Relaxed structures: P21212 Pd7Se4(100) on Fm-3m Cs2TeCl6(100)

2 cells of Pd7Se4(100) on 2 of Cs2TeCl6(100), with [001] along [001]; the film is strained by +0.8% and −2.3% in the plane and +1.6% along its normal. The learned potential PET-MAD placed the film on the substrate, for up to three pairs of terminations. DFT then relaxed up to 6 Å on each side of the interface, with the rest of the substrate held and the rest of the film rigid, and the same atoms of each slab alone.

The interface (48 Cl, 16 Cs, 56 Pd, 32 Se and 8 Te atoms), relaxed in r2SCAN+rVV10:
160
Lattice="7.3418 7.3418 0 -7.3418 7.3418 0 0 0 50.4" pbc="T T F"
Cl 3.665 3.672 7.237
Cl 3.665 11.014 7.237
Cs -3.673 7.343 7.584
Cs 3.669 7.343 7.584
Te -3.668 3.671 9.827
Te -3.668 11.013 9.827
Cl -5.466 5.484 9.889
Cl -1.873 5.486 9.882
Cl 1.876 5.484 9.889
Cl 5.469 5.486 9.882
Cl -5.467 9.195 9.885
Cl -1.875 9.191 9.884
Cl 1.874 9.195 9.885
Cl 5.466 9.191 9.884
Cl -3.666 3.669 12.373
Cs 0.005 3.668 12.442
Cl -3.666 11.01 12.373
Cs 0.005 11.009 12.442
Cs -3.667 7.341 12.514
Cl -0.002 7.338 12.522
Cs 3.674 7.341 12.514
Cl 7.339 7.338 12.522
Te 0 0 15.085
Cl -1.803 1.803 15.085
Cl 1.803 1.803 15.085
Cl -5.539 5.539 15.085
Cl -1.803 5.539 15.085
Cl 1.803 5.539 15.085
Cl 5.539 5.539 15.085
Te 0 7.342 15.085
Cl -1.803 9.145 15.085
Cl 1.803 9.145 15.085
Cl 0 0 17.635
Cl 0 7.342 17.635
Cl -3.671 3.671 17.726
Cs 0 3.671 17.68
Cl 3.671 3.671 17.726
Cs -3.671 7.342 17.68
Cs 3.671 7.342 17.68
Cs 0 11.013 17.68
Cl -1.868 1.868 20.276
Cl 1.868 1.868 20.276
Te -3.671 3.671 20.276
Te 3.671 3.671 20.276
Cl -5.474 5.474 20.276
Cl -1.868 5.474 20.276
Cl 1.868 5.474 20.276
Cl 5.474 5.474 20.276
Cl -1.868 9.209 20.276
Cl 1.868 9.209 20.276
Cl 3.665 3.687 22.826
Cs 0.008 10.979 22.843
Cl 3.672 11.005 22.825
Cs 0.004 3.733 22.865
Cl -0.025 7.327 22.878
Cs 3.603 7.34 22.941
Cs -3.636 7.351 22.864
Cl -0.034 0.05 23.166
Cl -1.829 9.198 25.312
Cl -1.837 5.514 25.36
Cl -5.524 5.617 25.363
Cl -5.536 9.141 25.423
Cl 1.781 9.12 25.387
Cl -1.746 1.818 25.501
Cl 1.753 5.558 25.462
Cl 5.583 5.595 25.471
Te -0.098 7.347 25.454
Te 0.018 0.039 25.596
Cs 0.21 11.012 27.634
Cs 0.169 3.7 27.835
Cl -0.435 7.411 28.003
Cl 0.05 0.075 28.799
Pd -5.202 7.79 30.035
Se -2.156 5.01 30.153
Se 1.611 8.752 30.16
Pd -1.517 11.335 30.263
Pd -0.803 8.631 30.482
Pd -4.504 5.048 30.555
Pd 5.859 6.714 30.726
Pd 2.111 3.095 30.91
Se -3.202 8.483 31.136
Se 0.53 12.091 31.26
Se 1.233 5.351 31.359
Se 4.879 8.993 31.385
Pd -0.747 3.494 31.495
Pd 2.987 7.2 31.465
Pd -1.138 6.344 31.882
Pd 2.564 10.077 31.908
Pd -6.533 6.914 32.275
Pd -2.92 10.579 32.338
Se 4.696 5.636 32.559
Pd -3.765 6.582 32.624
Pd -0.117 10.153 32.623
Se 0.936 1.922 32.666
Pd -1.307 1.712 33.613
Se -4.029 4.322 33.64
Pd 2.427 5.412 33.565
Se -0.401 7.925 33.596
Pd -1.668 4.5 34.004
Pd 1.954 8.162 33.973
Pd 2.559 2.727 34.297
Pd 6.264 6.4 34.261
Se -3.753 7.771 34.849
Se -0.09 11.421 34.844
Se 0.543 4.732 34.904
Pd -5.575 5.925 34.863
Se 4.133 8.414 34.929
Pd -1.91 9.586 34.869
Pd -1.466 6.791 35.488
Pd 2.205 10.462 35.488
Pd 0.261 2.53 35.776
Pd 3.932 6.201 35.776
Se 0.104 0.151 36.101
Se 3.775 3.822 36.101
Pd -2.458 2.959 36.217
Pd 1.213 6.629 36.217
Pd -5.013 7.738 37.078
Pd -1.342 11.409 37.078
Se -2.201 5.186 37.179
Se 1.47 8.857 37.179
Pd -4.563 5.027 37.534
Pd -0.892 8.698 37.534
Pd 2.205 3.076 37.809
Pd 5.876 6.747 37.809
Pd -0.609 3.512 38.39
Se 1.236 5.34 38.429
Pd 3.062 7.183 38.39
Se -3.13 8.531 38.369
Se 4.907 9.011 38.429
Se 0.541 12.202 38.369
Pd -1.043 6.376 38.971
Pd 2.627 10.047 38.971
Pd -6.493 7.038 39.326
Pd -2.822 10.709 39.326
Se 0.993 2.047 39.735
Se 4.664 5.718 39.735
Pd -3.718 6.622 39.699
Pd -0.048 10.293 39.699
Se -3.932 4.346 40.59
Se -0.261 8.016 40.59
Pd -1.302 1.673 40.672
Pd 2.369 5.344 40.672
Pd -1.568 4.47 40.864
Pd 2.103 8.141 40.864
Pd 2.696 2.733 41.41
Pd 6.367 6.404 41.41
Pd -5.467 6.008 41.847
Pd -1.796 9.679 41.847
Se -3.632 7.735 41.934
Se 0.039 11.406 41.934
Se 0.429 4.827 42.227
Se 4.1 8.497 42.227
Pd -1.401 6.747 42.317
Pd 2.27 10.418 42.317
Pd 0.35 2.406 42.694
Pd 4.021 6.077 42.694
Pd -2.248 3.165 43.06
Pd 1.423 6.836 43.06
Se -7.007 7.404 43.166
Se -3.336 11.075 43.166

The strained slab of P21212 Pd7Se4(100) alone (56 Pd and 32 Se atoms), relaxed in r2SCAN+rVV10:
88
Lattice="7.3418 7.3418 0 -7.3418 7.3418 0 0 0 26.88" pbc="T T F"
Se -2.102 4.998 6.885
Se 1.569 8.669 6.885
Pd -5.181 7.632 7.001
Pd -1.51 11.302 7.001
Pd -4.46 4.972 7.34
Pd -0.789 8.642 7.339
Pd 2.115 3.015 7.696
Pd 5.786 6.686 7.696
Se -3.167 8.505 7.913
Se 0.504 12.176 7.913
Se 1.205 5.283 8.168
Se 4.876 8.954 8.168
Pd -0.758 3.474 8.265
Pd 2.913 7.145 8.265
Pd -1.133 6.334 8.649
Pd 2.538 10.005 8.649
Pd -6.574 6.899 9.129
Pd -2.903 10.569 9.129
Pd -3.763 6.57 9.391
Pd -0.092 10.241 9.391
Se 0.932 1.912 9.475
Se 4.603 5.583 9.475
Pd -1.33 1.733 10.403
Se -4.085 4.298 10.366
Pd 2.341 5.404 10.403
Se -0.414 7.969 10.366
Pd -1.732 4.508 10.765
Pd 1.938 8.178 10.765
Pd 2.564 2.732 11.084
Pd 6.234 6.403 11.084
Se -3.755 7.771 11.629
Se -0.085 11.441 11.629
Se 0.448 4.76 11.722
Pd -5.574 5.929 11.651
Se 4.119 8.431 11.722
Pd -1.903 9.6 11.651
Pd -1.475 6.807 12.276
Pd 2.196 10.478 12.276
Pd 0.253 2.546 12.564
Pd 3.924 6.217 12.564
Se 0.095 0.167 12.889
Se 3.766 3.837 12.889
Pd -2.466 2.974 13.005
Pd 1.205 6.645 13.005
Pd -5.021 7.754 13.866
Pd -1.351 11.425 13.866
Se -2.209 5.202 13.967
Se 1.461 8.873 13.967
Pd -4.571 5.043 14.322
Pd -0.9 8.713 14.322
Pd 2.197 3.092 14.597
Pd 5.867 6.763 14.597
Pd -0.617 3.528 15.178
Se 1.228 5.355 15.217
Pd 3.054 7.199 15.178
Se -3.138 8.547 15.157
Se 4.899 9.026 15.217
Se 0.533 12.218 15.157
Pd -1.052 6.392 15.759
Pd 2.619 10.063 15.759
Pd -6.501 7.054 16.114
Pd -2.831 10.725 16.114
Se 0.985 2.063 16.523
Se 4.656 5.734 16.523
Pd -3.727 6.638 16.487
Pd -0.056 10.308 16.487
Se -3.94 4.361 17.378
Se -0.269 8.032 17.378
Pd -1.31 1.689 17.46
Pd 2.361 5.36 17.46
Pd -1.577 4.486 17.652
Pd 2.094 8.157 17.652
Pd 2.688 2.749 18.198
Pd 6.359 6.42 18.198
Pd -5.475 6.024 18.635
Pd -1.804 9.695 18.635
Se -3.64 7.751 18.722
Se 0.03 11.422 18.722
Se 0.42 4.842 19.015
Se 4.091 8.513 19.015
Pd -1.409 6.763 19.105
Pd 2.262 10.434 19.105
Pd 0.342 2.422 19.482
Pd 4.013 6.093 19.482
Pd -2.256 3.181 19.848
Pd 1.415 6.852 19.848
Se -7.015 7.42 19.954
Se -3.344 11.091 19.954

The interface (48 Cl, 16 Cs, 56 Pd, 32 Se and 8 Te atoms), relaxed in r2SCAN+rVV10:
160
Lattice="7.3418 7.3418 0 -7.3418 7.3418 0 0 0 50.4" pbc="T T F"
Cl 3.665 3.672 7.361
Cl 3.665 11.014 7.361
Cs -3.673 7.343 7.708
Cs 3.669 7.343 7.708
Te -3.668 3.671 9.951
Cl -5.466 5.484 10.013
Cl -1.873 5.486 10.007
Cl 1.876 5.484 10.013
Cl 5.469 5.486 10.007
Cl -5.467 9.195 10.009
Cl -1.875 9.191 10.008
Cl 1.874 9.195 10.009
Cl 5.466 9.191 10.008
Te -3.668 11.013 9.951
Cl -3.666 3.669 12.497
Cl -3.666 11.01 12.497
Cs 0.005 3.668 12.566
Cs -3.667 7.341 12.638
Cl -0.002 7.338 12.646
Cs 3.674 7.341 12.638
Cl 7.339 7.338 12.646
Cs 0.005 11.009 12.566
Te 0 0 15.209
Cl -1.803 1.803 15.209
Cl 1.803 1.803 15.209
Cl -5.539 5.539 15.209
Cl -1.803 5.539 15.209
Cl 1.803 5.539 15.209
Cl 5.539 5.539 15.209
Te 0 7.342 15.209
Cl -1.803 9.145 15.209
Cl 1.803 9.145 15.209
Cl 0 0 17.759
Cs 0 3.671 17.804
Cs -3.671 7.342 17.804
Cl 0 7.342 17.759
Cs 3.671 7.342 17.804
Cs 0 11.013 17.804
Cl -3.671 3.671 17.85
Cl 3.671 3.671 17.85
Cl -1.868 1.868 20.4
Cl 1.868 1.868 20.4
Te -3.671 3.671 20.4
Te 3.671 3.671 20.4
Cl -5.474 5.474 20.4
Cl -1.868 5.474 20.4
Cl 1.868 5.474 20.4
Cl 5.474 5.474 20.4
Cl -1.868 9.209 20.4
Cl 1.868 9.209 20.4
Cs -3.61 7.328 22.94
Cs -0.057 10.916 22.929
Cl 3.7 10.972 22.946
Cs 0.011 3.726 23.023
Cl 3.659 3.685 22.951
Cl -0.015 7.347 23.112
Cs 3.607 7.388 23.125
Cl -0.087 0.088 23.267
Cl 1.766 12.793 25.108
Cl -1.815 5.482 25.53
Cl -5.456 9.03 25.481
Cl -1.905 9.111 25.476
Cl -1.74 12.898 25.542
Cl 1.813 5.625 25.566
Te -7.202 7.247 25.666
Te -0.111 7.348 25.671
Cl 1.662 9.195 25.675
Cl -1.618 1.732 25.751
Cs 0.33 3.77 27.887
Cs -0.313 10.903 27.982
Cl -5.444 6.343 28.26
Cl -0.538 7.318 28.316
Se 5.639 8.613 29.838
Pd -2.707 3.583 30.047
Se 2.732 5.555 30.014
Pd -2.388 6.577 30.004
Pd -6.377 7.755 30.146
Se -4.516 9.389 30.369
Pd -4.827 5.334 30.466
Se 2.109 10.103 30.475
Pd 5.036 5.17 30.611
Pd 3.049 7.853 30.789
Pd -2.163 9.197 30.926
Se -1.073 5.002 31.248
Pd -0.3 2.621 31.3
Se -0.009 12.982 31.257
Pd 0.857 6.488 31.395
Pd 2.094 3.958 31.837
Pd 5.333 7.496 32.006
Pd -4.088 7.561 32.045
Pd 0.063 10.673 32.017
Se -0.472 8.284 32.426
Pd 3.7 10.034 32.371
Pd -2.641 11.035 32.73
Se -4.204 5.245 32.782
Pd -6.742 7.498 32.779
Se 1.06 2.422 33.544
Pd 1.708 8.565 33.544
Pd -1.957 4.876 33.556
Se 4.595 5.941 33.719
Pd 2.213 5.811 33.936
Pd -1.347 2.163 33.971
Pd -2.022 7.556 34.197
Pd 1.638 11.35 34.272
Se 0.012 5.561 34.843
Se 3.717 9.229 34.826
Pd -4.828 8.076 34.871
Se -2.955 9.833 34.869
Se 0.644 13.573 34.938
Pd -1.151 11.744 34.969
Pd 2.06 3.512 35.486
Pd 5.731 7.183 35.486
Pd -3.343 4.101 35.768
Pd 0.327 7.772 35.768
Se -3.191 6.48 36.1
Se 0.48 10.151 36.1
Pd -0.621 3.674 36.212
Pd 3.05 7.345 36.212
Pd -5.418 6.243 37.081
Pd -1.747 9.914 37.081
Se -0.884 1.45 37.173
Se 2.786 5.121 37.173
Pd 1.476 1.609 37.532
Pd 5.147 5.28 37.532
Pd -1.621 7.229 37.801
Pd 2.05 10.9 37.801
Pd -2.462 3.13 38.395
Se -0.614 4.963 38.407
Pd 1.209 6.801 38.395
Se 3.057 8.634 38.407
Se -3.635 9.12 38.361
Se 0.036 12.791 38.361
Pd 1.644 3.949 39.004
Pd 5.315 7.62 39.004
Pd -3.944 6.94 39.304
Pd -0.274 10.611 39.304
Se -4.071 4.592 39.725
Pd -6.713 7.344 39.693
Se -0.4 8.262 39.725
Pd -3.042 11.015 39.693
Se 0.773 2.285 40.565
Pd -1.749 4.969 40.64
Se 4.444 5.956 40.565
Pd 1.922 8.64 40.64
Pd -1.566 2.29 41.014
Pd 2.105 5.961 41.014
Pd -2.158 7.546 41.345
Pd 1.513 11.217 41.345
Pd -4.993 7.963 41.815
Pd -1.322 11.634 41.815
Se -3.139 9.88 41.926
Se 0.532 13.551 41.926
Pd 2 3.575 42.176
Se 0.107 5.316 42.241
Pd 5.671 7.246 42.176
Se 3.778 8.987 42.241
Pd -3.438 4.098 42.519
Pd 0.233 7.769 42.519
Se -3.467 6.448 43.041
Se 0.204 10.118 43.041

The strained slab of P21212 Pd7Se4(100) alone (56 Pd and 32 Se atoms), relaxed in r2SCAN+rVV10:
88
Lattice="7.3418 7.3418 0 -7.3418 7.3418 0 0 0 26.88" pbc="T T F"
Se 5.488 8.46 6.876
Se -4.439 9.555 7.079
Pd -2.538 3.459 7.222
Se 2.903 5.676 7.225
Pd -5.793 7.589 7.264
Se 2.014 10.122 7.437
Pd -2.121 9.423 7.737
Pd -2.163 12.335 7.667
Pd -4.648 5.151 7.76
Pd 3.088 8.007 7.98
Pd -0.123 2.258 8.121
Se 0.193 12.989 8.069
Se -0.722 4.646 8.298
Pd -2.192 6.586 8.311
Pd 0.888 6.478 8.454
Pd 2.102 3.899 8.829
Pd 5.369 7.293 9.02
Pd 0.074 10.714 8.97
Pd -4.087 8.367 9.329
Se -0.504 8.325 9.368
Pd 3.486 10.317 9.472
Pd -6.725 7.39 9.814
Pd -2.694 10.952 9.825
Se -4.006 5.882 9.932
Pd -1.932 4.649 10.526
Pd 1.699 8.48 10.523
Se 1.077 2.357 10.575
Se 4.607 5.85 10.793
Pd -1.358 2.033 10.885
Pd 2.201 5.755 10.983
Pd -1.946 7.508 11.229
Pd 1.678 11.385 11.263
Se 3.72 9.215 11.781
Se -0.022 5.559 11.855
Se -2.956 9.77 11.93
Pd -4.855 8.046 12.002
Pd -1.118 11.681 12.006
Se 0.638 13.519 11.978
Pd 2.08 3.478 12.512
Pd 5.751 7.149 12.512
Pd -3.323 4.068 12.794
Pd 0.348 7.739 12.794
Se -3.171 6.447 13.126
Se 0.5 10.118 13.126
Pd -0.601 3.641 13.238
Pd 3.07 7.311 13.238
Pd -5.397 6.209 14.108
Pd -1.726 9.88 14.108
Se -0.864 1.417 14.2
Se 2.807 5.088 14.2
Pd 1.496 1.575 14.559
Pd 5.167 5.246 14.559
Pd -1.601 7.195 14.827
Pd 2.07 10.866 14.827
Pd -2.442 3.096 15.421
Se -0.594 4.93 15.433
Pd 1.229 6.767 15.421
Se 3.077 8.601 15.433
Se -3.615 9.087 15.387
Se 0.056 12.758 15.387
Pd 1.664 3.916 16.03
Pd 5.335 7.587 16.03
Pd -3.924 6.906 16.33
Pd -0.253 10.577 16.33
Pd -6.693 7.31 16.72
Pd -3.022 10.981 16.72
Se -4.051 4.558 16.751
Se -0.38 8.229 16.751
Se 0.793 2.252 17.591
Se 4.464 5.923 17.591
Pd -1.728 4.935 17.666
Pd 1.942 8.606 17.666
Pd -1.546 2.256 18.04
Pd 2.125 5.927 18.04
Pd -2.137 7.512 18.372
Pd 1.534 11.183 18.372
Pd -4.973 7.93 18.841
Pd -1.302 11.601 18.841
Se -3.119 9.847 18.952
Se 0.552 13.517 18.952
Pd 2.02 3.542 19.202
Pd 5.691 7.213 19.202
Se 0.127 5.282 19.267
Se 3.798 8.953 19.267
Pd -3.418 4.065 19.545
Pd 0.253 7.736 19.545
Se -3.446 6.414 20.068
Se 0.224 10.085 20.068

The interface (48 Cl, 16 Cs, 56 Pd, 32 Se and 8 Te atoms), relaxed in r2SCAN+rVV10:
160
Lattice="7.3418 7.3418 0 -7.3418 7.3418 0 0 0 50.4" pbc="T T F"
Cl 3.665 3.672 7.005
Cl 3.665 11.014 7.005
Cs -3.673 7.343 7.353
Cs 3.669 7.343 7.353
Te -3.668 3.671 9.595
Te -3.668 11.013 9.595
Cl -5.466 5.484 9.657
Cl -1.873 5.486 9.651
Cl 1.876 5.484 9.657
Cl 5.469 5.486 9.651
Cl -5.467 9.195 9.654
Cl -1.875 9.191 9.652
Cl 1.874 9.195 9.654
Cl 5.466 9.191 9.652
Cl -3.666 3.669 12.141
Cl -3.666 11.01 12.141
Cs 0.005 3.668 12.21
Cs 0.005 11.009 12.21
Cs -3.667 7.341 12.283
Cl -0.002 7.338 12.291
Cs 3.674 7.341 12.283
Cl 7.339 7.338 12.291
Te 0 0 14.853
Cl -1.803 1.803 14.853
Cl 1.803 1.803 14.853
Cl -5.539 5.539 14.853
Cl -1.803 5.539 14.853
Cl 1.803 5.539 14.853
Cl 5.539 5.539 14.853
Te 0 7.342 14.853
Cl -1.803 9.145 14.853
Cl 1.803 9.145 14.853
Cl 0 0 17.403
Cs 0 3.671 17.449
Cs -3.671 7.342 17.449
Cl 0 7.342 17.403
Cs 3.671 7.342 17.449
Cs 0 11.013 17.449
Cl -3.671 3.671 17.494
Cl 3.671 3.671 17.494
Cl -1.868 1.868 20.044
Cl 1.868 1.868 20.044
Te -3.671 3.671 20.044
Te 3.671 3.671 20.044
Cl -5.474 5.474 20.044
Cl -1.868 5.474 20.044
Cl 1.868 5.474 20.044
Cl 5.474 5.474 20.044
Cl -1.868 9.209 20.044
Cl 1.868 9.209 20.044
Cs -0.015 3.649 22.626
Cl -3.667 3.669 22.593
Cl 3.676 3.677 22.595
Cs 0.004 11.051 22.624
Cl -7.328 7.33 22.738
Cs 3.719 7.319 22.693
Cs -3.693 7.383 22.656
Cl 0.016 7.395 22.825
Cl -5.496 5.535 25.15
Cl -1.846 5.651 25.108
Cl 1.782 1.848 25.18
Cl 1.748 5.537 25.154
Cl 1.822 9.143 25.161
Cl 5.529 9.086 25.194
Cl -1.742 9.198 25.211
Te -7.281 7.325 25.271
Te 0.02 7.386 25.28
Cl -1.724 12.845 25.252
Cs -0.311 3.788 27.43
Cs 0.106 10.984 27.615
Cl -7.066 7.3 27.905
Cl 0.268 7.424 28.11
Se 1.688 2.403 29.908
Se 5.108 5.957 29.905
Pd -5.844 7.346 30.169
Pd -0.425 6.722 30.369
Pd -2.181 10.933 30.359
Se -2.379 8.476 30.556
Pd 3.346 10.455 30.679
Se 1.44 12.26 30.756
Se -1.792 2.091 30.978
Pd 0.066 3.837 31.108
Se 1.83 5.758 31.078
Pd 3.647 7.501 31.117
Pd 6.518 7.068 31.531
Pd 2.9 3.453 31.667
Pd -0.351 9.083 31.78
Pd -3.846 5.478 31.86
Se -1.498 5.64 32.227
Pd -4.242 8.114 32.153
Pd -0.514 11.805 32.22
Se 1.997 9.221 32.254
Pd -1.721 3.355 33.168
Se -6.494 7.875 33.175
Pd 1.913 6.985 33.254
Se -2.77 11.615 33.274
Pd 1.031 2.882 33.634
Pd 4.722 6.635 33.633
Pd -0.734 7.215 33.891
Pd 2.928 10.84 33.867
Se -3.036 8.206 34.423
Pd -4.866 6.378 34.454
Se 4.936 8.841 34.518
Pd -1.197 10.057 34.47
Se 0.662 11.88 34.451
Se 1.283 5.075 34.559
Pd -3.975 10.51 35.118
Pd -0.297 14.186 35.108
Pd -0.934 4.885 35.385
Pd 2.737 8.555 35.385
Se -3.313 4.727 35.71
Se 0.358 8.398 35.71
Pd -0.505 2.165 35.825
Pd 3.166 5.836 35.825
Pd -3.067 6.952 36.686
Pd 0.604 10.623 36.686
Se 1.723 2.422 36.787
Se 5.394 6.093 36.787
Pd -5.779 7.402 37.143
Pd -2.108 11.073 37.143
Pd -0.388 6.828 37.417
Pd 3.283 10.499 37.417
Se -1.766 2.158 38.028
Pd 0.083 3.99 38.029
Se 1.905 5.829 38.028
Pd 3.754 7.661 38.029
Se -2.395 8.856 38.022
Se 1.276 12.527 38.022
Pd 2.936 3.567 38.632
Pd 6.607 7.238 38.632
Pd -3.848 5.452 38.946
Pd -0.177 9.122 38.946
Se -1.476 5.624 39.269
Pd -4.326 8.19 39.348
Se 2.195 9.295 39.269
Pd -0.655 11.861 39.348
Pd -1.803 3.355 40.19
Pd 1.868 7.026 40.19
Se -6.547 8.042 40.39
Se -2.876 11.712 40.39
Pd 1.008 3.119 40.548
Pd 4.679 6.79 40.548
Pd -0.727 7.144 41.064
Pd 2.943 10.814 41.064
Se -3.044 8.16 41.477
Se 0.627 11.831 41.477
Pd -4.837 6.383 41.576
Pd -1.166 10.054 41.576
Se 0.943 5.201 41.734
Se 4.614 8.871 41.734
Pd -4.044 10.292 41.963
Pd -0.373 13.962 41.963
Pd -0.506 1.957 42.42
Pd 3.165 5.628 42.42
Pd -1.293 4.589 42.508
Pd 2.378 8.26 42.508
Se -3.679 4.765 43.141
Se -0.008 8.436 43.141
Pd -2.271 6.92 43.395
Pd 1.4 10.591 43.395

The strained slab of P21212 Pd7Se4(100) alone (56 Pd and 32 Se atoms), relaxed in r2SCAN+rVV10:
88
Lattice="7.3418 7.3418 0 -7.3418 7.3418 0 0 0 26.88" pbc="T T F"
Se 1.547 2.354 6.676
Se 5.218 6.024 6.676
Pd -5.801 7.323 7.128
Pd -2.129 10.994 7.128
Pd -0.337 6.79 7.474
Se -2.283 8.536 7.45
Pd 3.334 10.461 7.474
Se 1.388 12.207 7.45
Se -1.804 2.083 7.845
Se 1.866 5.754 7.845
Pd 0.02 3.836 7.92
Pd 3.69 7.506 7.92
Pd 2.887 3.428 8.368
Pd 6.558 7.099 8.368
Pd -3.934 5.491 8.658
Pd -0.264 9.162 8.657
Pd -4.167 8.161 9.026
Pd -0.496 11.832 9.026
Se -1.595 5.56 9.106
Se 2.076 9.231 9.106
Pd -1.699 3.296 10.043
Pd 1.972 6.966 10.044
Se -6.447 7.889 10.019
Se -2.776 11.559 10.019
Pd 1.076 2.901 10.43
Pd 4.747 6.572 10.43
Pd -0.7 7.186 10.691
Pd 2.97 10.857 10.691
Pd -4.838 6.384 11.283
Se -2.987 8.205 11.26
Pd -1.167 10.055 11.283
Se 0.684 11.876 11.26
Se 1.316 5.085 11.364
Se 4.986 8.756 11.364
Pd -3.945 10.506 11.921
Pd -0.274 14.177 11.921
Pd -0.894 4.872 12.202
Pd 2.777 8.543 12.202
Se -3.273 4.715 12.527
Se 0.398 8.386 12.527
Pd -0.465 2.153 12.642
Pd 3.205 5.824 12.642
Pd -3.027 6.94 13.503
Pd 0.644 10.611 13.503
Se 1.762 2.41 13.604
Se 5.433 6.081 13.604
Pd -5.739 7.39 13.96
Pd -2.068 11.061 13.96
Pd -0.348 6.816 14.234
Pd 3.323 10.487 14.234
Se -1.727 2.146 14.845
Pd 0.122 3.978 14.846
Se 1.944 5.817 14.845
Pd 3.793 7.649 14.846
Se -2.356 8.844 14.839
Se 1.315 12.515 14.839
Pd 2.976 3.555 15.449
Pd 6.646 7.226 15.449
Pd -3.809 5.439 15.763
Pd -0.138 9.11 15.763
Se -1.437 5.612 16.086
Se 2.234 9.283 16.086
Pd -4.286 8.178 16.165
Pd -0.615 11.849 16.165
Pd -1.764 3.343 17.007
Pd 1.907 7.014 17.007
Se -6.507 8.03 17.207
Se -2.837 11.7 17.207
Pd 1.048 3.107 17.365
Pd 4.719 6.778 17.365
Pd -0.688 7.131 17.881
Pd 2.983 10.802 17.881
Se -3.004 8.148 18.294
Se 0.667 11.819 18.294
Pd -4.797 6.371 18.393
Pd -1.126 10.042 18.393
Se 0.983 5.189 18.552
Se 4.653 8.859 18.552
Pd -4.005 10.279 18.78
Pd -0.334 13.95 18.78
Pd -0.466 1.945 19.237
Pd 3.205 5.616 19.237
Pd -1.253 4.577 19.325
Pd 2.418 8.248 19.325
Se -3.639 4.753 19.958
Se 0.032 8.424 19.958
Pd -2.231 6.908 20.212
Pd 1.44 10.579 20.212
